Relaxed crystal structures

Fe14GaGe (P4/mmm), relaxed in r2SCAN:
{"group": "P4/mmm", "cell": {"a": 4.984, "c": 7.828}, "sites": [["Fe", "1a", 0, 0, 0], ["Fe", "1c", 0.5, 0.5, 0], ["Fe", "2e", 0, 0.5, 0.5], ["Fe", "2f", 0, 0.5, 0], ["Fe", "8r", 0.2498, 0.2498, 0.2527], ["Ga", "1b", 0, 0, 0.5], ["Ge", "1d", 0.5, 0.5, 0.5]]}

Fe14InSi (P4/mmm), relaxed in r2SCAN:
{"group": "P4/mmm", "cell": {"a": 5.034, "c": 7.859}, "sites": [["Fe", "1a", 0, 0, 0], ["Fe", "1c", 0.5, 0.5, 0], ["Fe", "2e", 0, 0.5, 0.5], ["Fe", "2f", 0, 0.5, 0], ["Fe", "8r", 0.2547, 0.2547, 0.2501], ["In", "1b", 0, 0, 0.5], ["Si", "1d", 0.5, 0.5, 0.5]]}

Fe14AlSi (P4/mmm), relaxed in r2SCAN:
{"group": "P4/mmm", "cell": {"a": 4.956, "c": 7.778}, "sites": [["Fe", "1a", 0, 0, 0], ["Fe", "1c", 0.5, 0.5, 0], ["Fe", "2e", 0, 0.5, 0.5], ["Fe", "2f", 0, 0.5, 0], ["Fe", "8r", 0.2511, 0.2511, 0.2551], ["Al", "1b", 0, 0, 0.5], ["Si", "1d", 0.5, 0.5, 0.5]]}

Fe14InGe (P4/mmm), relaxed in r2SCAN:
{"group": "P4/mmm", "cell": {"a": 5.055, "c": 7.903}, "sites": [["Fe", "1a", 0, 0, 0], ["Fe", "1c", 0.5, 0.5, 0], ["Fe", "2e", 0, 0.5, 0.5], ["Fe", "2f", 0, 0.5, 0], ["Fe", "8r", 0.253, 0.253, 0.2476], ["In", "1b", 0, 0, 0.5], ["Ge", "1d", 0.5, 0.5, 0.5]]}

Fe14InSn (P4/mmm), relaxed in r2SCAN:
{"group": "P4/mmm", "cell": {"a": 5.136, "c": 7.908}, "sites": [["Fe", "1a", 0, 0, 0], ["Fe", "1c", 0.5, 0.5, 0], ["Fe", "2e", 0, 0.5, 0.5], ["Fe", "2f", 0, 0.5, 0], ["Fe", "8r", 0.2499, 0.2499, 0.2422], ["In", "1b", 0, 0, 0.5], ["Sn", "1d", 0.5, 0.5, 0.5]]}
